Relaxed crystal structures

ZrSeS2 (P21/m), relaxed in r2SCAN+rVV10:
{"group": "P2_1/m", "cell": {"a": 5.345, "b": 3.687, "c": 9.122, "beta": 97.41}, "sites": [["Zr", "2e", 0.2861, 0.25, 0.6643], ["Se", "2e", 0.7633, 0.25, 0.5591], ["S", "2e", 0.5201, 0.75, 0.8316], ["S", "2e", 0.1325, 0.75, 0.8355]]}

Zr4TeS11 (Pm), relaxed in r2SCAN+rVV10:
{"group": "Pm", "cell": {"a": 10.645, "b": 3.665, "c": 9.077, "beta": 97.44}, "sites": [["Zr", "1a", 0.124, 0, 0.656], ["Zr", "1a", 0.657, 0, 0.6569], ["Te", "1a", 0.3813, 0, 0.5703], ["S", "1a", 0.8787, 0, 0.5499], ["S", "1b", 0.2424, 0.5, 0.8262], ["S", "1b", 0.0488, 0.5, 0.8329], ["S", "1b", 0.7734, 0.5, 0.8302], ["S", "1b", 0.579, 0.5, 0.8307], ["Zr", "1b", 0.3544, 0.5, 0.3255], ["Zr", "1b", 0.8557, 0.5, 0.344], ["S", "1b", 0.1135, 0.5, 0.4442], ["S", "1b", 0.6204, 0.5, 0.4449], ["S", "1a", 0.2359, 0, 0.1603], ["S", "1a", 0.4306, 0, 0.1536], ["S", "1a", 0.738, 0, 0.1733], ["S", "1a", 0.9325, 0, 0.1702]]}

Zr4TeS11 (Pm), relaxed in r2SCAN+rVV10:
{"group": "Pm", "cell": {"a": 10.332, "b": 3.669, "c": 9.201, "beta": 97.39}, "sites": [["Zr", "1a", 0.144, 0, 0.65], ["Zr", "1a", 0.641, 0, 0.6489], ["S", "1a", 0.3824, 0, 0.5492], ["S", "1a", 0.8807, 0, 0.5508], ["S", "1b", 0.2764, 0.5, 0.8074], ["Te", "1b", 0.0569, 0.5, 0.8683], ["S", "1b", 0.7643, 0.5, 0.8135], ["S", "1b", 0.5646, 0.5, 0.8268], ["Zr", "1b", 0.3585, 0.5, 0.3464], ["Zr", "1b", 0.8568, 0.5, 0.348], ["S", "1b", 0.1184, 0.5, 0.4461], ["S", "1b", 0.6183, 0.5, 0.445], ["S", "1a", 0.2374, 0, 0.1787], ["S", "1a", 0.4368, 0, 0.172], ["S", "1a", 0.7366, 0, 0.1752], ["S", "1a", 0.9371, 0, 0.1772]]}

Zr3WS8 (P312), relaxed in r2SCAN+rVV10:
{"group": "P312", "cell": {"a": 6.356, "c": 30.229}, "sites": [["W", "1a", 0, 0, 0], ["W", "3j", 0.5001, 0.4999, 0], ["S", "2i", "2/3", "1/3", 0.0517], ["S", "6l", 0.166, 0.3334, 0.0515], ["Zr", "2g", 0, 0, 0.2086], ["Zr", "2h", "1/3", "2/3", 0.2088], ["Zr", "2i", "2/3", "1/3", 0.2096], ["S", "6l", 0.6665, 0.0014, 0.1612], ["S", "6l", 0.3322, -0.001, 0.2568], ["Zr", "2g", 0, 0, 0.403], ["Zr", "2h", "1/3", "2/3", 0.403], ["Zr", "2i", "2/3", "1/3", 0.403], ["S", "6l", 0.6667, 0, 0.3552], ["S", "6l", 0.3333, 0, 0.4508]]}

Zr2WSiS8 (P312), relaxed in r2SCAN+rVV10:
{"group": "P312", "cell": {"a": 6.253, "c": 30.304}, "sites": [["W", "1a", 0, 0, 0], ["W", "3j", 0.5001, 0.4999, 0], ["S", "2i", "2/3", "1/3", 0.0522], ["S", "6l", 0.1662, 0.3335, 0.052], ["Si", "2g", 0, 0, 0.2091], ["Zr", "2h", "1/3", "2/3", 0.2068], ["Zr", "2i", "2/3", "1/3", 0.2118], ["S", "6l", 0.6986, 0.0065, 0.1643], ["S", "6l", 0.3019, -0.0061, 0.2541], ["Si", "2g", 0, 0, 0.403], ["Zr", "2h", "1/3", "2/3", 0.4029], ["Zr", "2i", "2/3", "1/3", 0.4033], ["S", "6l", 0.6954, 0.0005, 0.3581], ["S", "6l", 0.3045, -0.0005, 0.448]]}

ThHfZr2TeS11 (Pm), relaxed in r2SCAN+rVV10:
{"group": "Pm", "cell": {"a": 10.473, "b": 3.763, "c": 9.259, "beta": 97.09}, "sites": [["Zr", "1a", 0.144, 0, 0.65], ["Th", "1a", 0.6397, 0, 0.6602], ["S", "1a", 0.3718, 0, 0.5438], ["S", "1a", 0.8884, 0, 0.5537], ["S", "1b", 0.2752, 0.5, 0.8028], ["Te", "1b", 0.06, 0.5, 0.8665], ["S", "1b", 0.7653, 0.5, 0.851], ["S", "1b", 0.5653, 0.5, 0.862], ["Hf", "1b", 0.3539, 0.5, 0.347], ["Zr", "1b", 0.861, 0.5, 0.3526], ["S", "1b", 0.1191, 0.5, 0.4488], ["S", "1b", 0.6145, 0.5, 0.4356], ["S", "1a", 0.235, 0, 0.185], ["S", "1a", 0.433, 0, 0.1806], ["S", "1a", 0.7433, 0, 0.1875], ["S", "1a", 0.9402, 0, 0.1841]]}

ThHf3Zr4TeS23 (Pm), relaxed in r2SCAN+rVV10:
{"group": "Pm", "cell": {"a": 20.718, "b": 3.689, "c": 9.178, "beta": 97.45}, "sites": [["Hf", "1a", 0.0729, 0, 0.65], ["Th", "1a", 0.3265, 0, 0.6649], ["Hf", "1a", 0.5796, 0, 0.6514], ["Hf", "1a", 0.8241, 0, 0.646], ["S", "1a", 0.1894, 0, 0.551], ["S", "1a", 0.4519, 0, 0.557], ["S", "1a", 0.696, 0, 0.5485], ["S", "1a", 0.9426, 0, 0.5501], ["S", "1b", 0.1391, 0.5, 0.8045], ["Te", "1b", 0.0298, 0.5, 0.8675], ["S", "1b", 0.2891, 0.5, 0.868], ["S", "1b", 0.3904, 0.5, 0.8617], ["S", "1b", 0.5388, 0.5, 0.8192], ["S", "1b", 0.6392, 0.5, 0.8209], ["S", "1b", 0.7844, 0.5, 0.8185], ["S", "1b", 0.8844, 0.5, 0.8112], ["Zr", "1b", 0.181, 0.5, 0.3473], ["Zr", "1b", 0.4369, 0.5, 0.3514], ["Zr", "1b", 0.6835, 0.5, 0.3433], ["Zr", "1b", 0.931, 0.5, 0.3466], ["S", "1b", 0.0605, 0.5, 0.4489], ["S", "1b", 0.3133, 0.5, 0.435], ["S", "1b", 0.5672, 0.5, 0.4495], ["S", "1b", 0.8128, 0.5, 0.4455], ["S", "1a", 0.1201, 0, 0.1804], ["S", "1a", 0.2196, 0, 0.1742], ["S", "1a", 0.377, 0, 0.185], ["S", "1a", 0.4764, 0, 0.1795], ["S", "1a", 0.6235, 0, 0.1728], ["S", "1a", 0.7234, 0, 0.1722], ["S", "1a", 0.8714, 0, 0.1732], ["S", "1a", 0.9715, 0, 0.1773]]}

Zr6TeS17 (Pm), relaxed in r2SCAN+rVV10:
{"group": "Pm", "cell": {"a": 15.794, "b": 3.654, "c": 9.058, "beta": 97.4}, "sites": [["Zr", "1a", 0.0836, 0, 0.656], ["Zr", "1a", 0.4457, 0, 0.6573], ["Zr", "1a", 0.764, 0, 0.645], ["Te", "1a", 0.2588, 0, 0.5741], ["S", "1a", 0.5948, 0, 0.5474], ["S", "1a", 0.9185, 0, 0.5458], ["S", "1b", 0.0315, 0.5, 0.8323], ["S", "1b", 0.1623, 0.5, 0.8278], ["S", "1b", 0.3942, 0.5, 0.8322], ["S", "1b", 0.5251, 0.5, 0.83], ["S", "1b", 0.7126, 0.5, 0.8215], ["S", "1b", 0.8431, 0.5, 0.8177], ["Zr", "1b", 0.2408, 0.5, 0.3278], ["Zr", "1b", 0.5758, 0.5, 0.3407], ["Zr", "1b", 0.9067, 0.5, 0.339], ["S", "1b", 0.0786, 0.5, 0.4441], ["S", "1b", 0.4193, 0.5, 0.4452], ["S", "1b", 0.7484, 0.5, 0.4367], ["S", "1a", 0.161, 0, 0.1618], ["S", "1a", 0.2921, 0, 0.1544], ["S", "1a", 0.4956, 0, 0.171], ["S", "1a", 0.6263, 0, 0.1641], ["S", "1a", 0.8286, 0, 0.1646], ["S", "1a", 0.96, 0, 0.1663]]}
